Relaxed structures: Im-3m Li(100) on P4/mmm NbIr(110)

5 cells of Li(100) on 4 of NbIr(110), with [012] along [001]; the film is strained by +3.9% and −0.7% in the plane and −2.2% along its normal. The learned potential PET-MAD placed the film on the substrate, for up to three pairs of terminations. DFT then relaxed up to 6 Å on each side of the interface, with the rest of the substrate held and the rest of the film rigid, and the same atoms of each slab alone.

The interface (Ir24Li35Nb24), relaxed in r2SCAN+rVV10:
83
Lattice="7.714 0 0 0 8.0692 0 0 0 34.56" pbc="T T F"
Nb 0.003 2.021 6.514
Nb 3.86 2.021 6.514
Nb 0.003 6.056 6.514
Nb 3.86 6.056 6.514
Ir 1.929 0.002 6.616
Ir 5.786 0.002 6.616
Ir 1.929 4.037 6.616
Ir 5.786 4.037 6.616
Ir 1.926 2.019 8.543
Ir 5.783 2.019 8.543
Ir 1.926 6.054 8.543
Ir 5.783 6.054 8.543
Nb 0.002 0.004 8.562
Nb 3.859 0.004 8.562
Nb 0.002 4.038 8.562
Nb 3.859 4.038 8.562
Ir 1.926 0.002 10.59
Ir 5.783 0.002 10.59
Nb 3.854 2.021 10.581
Nb 7.711 2.021 10.581
Ir 1.926 4.036 10.59
Ir 5.783 4.036 10.59
Nb 3.854 6.056 10.581
Nb 7.711 6.056 10.581
Nb 3.852 0.065 12.61
Ir 1.901 2.022 12.607
Ir 5.81 2.018 12.607
Nb 3.86 3.975 12.61
Ir 1.951 6.052 12.605
Ir 5.759 6.057 12.606
Nb 7.706 4.091 12.658
Nb 0.005 8.018 12.658
Nb 3.855 2.019 14.603
Nb 7.712 2.021 14.566
Nb 3.854 6.055 14.564
Nb 7.712 6.054 14.626
Ir 5.763 0 14.653
Ir 1.949 4.041 14.653
Ir 5.76 4.042 14.67
Ir 1.95 8.068 14.67
Ir 1.806 2.017 16.649
Nb 0.021 4.223 16.566
Nb 7.696 7.884 16.564
Nb 3.898 0.234 16.673
Ir 5.908 2.023 16.655
Nb 3.823 3.805 16.67
Ir 2.119 6.041 16.676
Ir 5.589 6.07 16.675
Li 0.014 2.018 18.453
Li 1.879 4.313 18.737
Li 5.808 4.31 18.658
Li 1.903 7.81 18.663
Li 5.838 7.79 18.741
Li 0.005 6.054 18.764
Li 3.853 6.055 18.754
Li 2.639 1.966 19.108
Li 5.144 2.078 19.149
Li 0.04 0.652 20.903
Li 7.7 3.41 20.882
Li 4.339 0.302 21.325
Li 3.367 3.718 21.329
Li 6.02 5.718 21.252
Li 1.692 6.379 21.255
Li 2.316 1.203 23.215
Li 5.402 2.817 23.215
Li 0.773 4.431 23.215
Li 3.859 6.045 23.215
Li 6.945 7.658 23.215
Li 4.629 0.4 24.864
Li 0.001 2.014 24.864
Li 3.086 3.628 24.864
Li 6.172 5.242 24.864
Li 1.543 6.855 24.864
Li 2.314 1.213 26.489
Li 5.4 2.827 26.489
Li 0.772 4.441 26.489
Li 3.857 6.055 26.489
Li 6.943 7.668 26.489
Li 4.625 0.408 28.294
Li 7.711 2.022 28.294
Li 3.083 3.635 28.294
Li 6.168 5.249 28.294
Li 1.54 6.863 28.294

The strained slab of Im-3m Li(100) alone (Li35), relaxed in r2SCAN+rVV10:
35
Lattice="7.714 0 0 0 8.0692 0 0 0 24" pbc="T T F"
Li 4.634 0.404 6.919
Li 0.006 2.018 6.919
Li 3.091 3.631 6.919
Li 6.177 5.245 6.919
Li 1.548 6.859 6.919
Li 2.323 1.209 8.725
Li 5.408 2.822 8.725
Li 0.78 4.436 8.725
Li 3.865 6.05 8.725
Li 6.951 7.664 8.725
Li 4.638 0.396 10.351
Li 0.009 2.01 10.351
Li 3.095 3.624 10.351
Li 6.181 5.238 10.351
Li 1.552 6.851 10.351
Li 2.325 1.2 12.001
Li 5.41 2.813 12.001
Li 0.782 4.427 12.001
Li 3.867 6.041 12.001
Li 6.953 7.655 12.001
Li 4.637 0.396 13.65
Li 0.009 2.01 13.65
Li 3.094 3.624 13.65
Li 6.18 5.238 13.65
Li 1.552 6.852 13.65
Li 2.323 1.21 15.275
Li 5.408 2.823 15.275
Li 0.78 4.437 15.275
Li 3.865 6.051 15.275
Li 6.951 7.665 15.275
Li 4.634 0.404 17.081
Li 0.005 2.018 17.081
Li 3.091 3.632 17.081
Li 6.176 5.246 17.081
Li 1.548 6.859 17.081
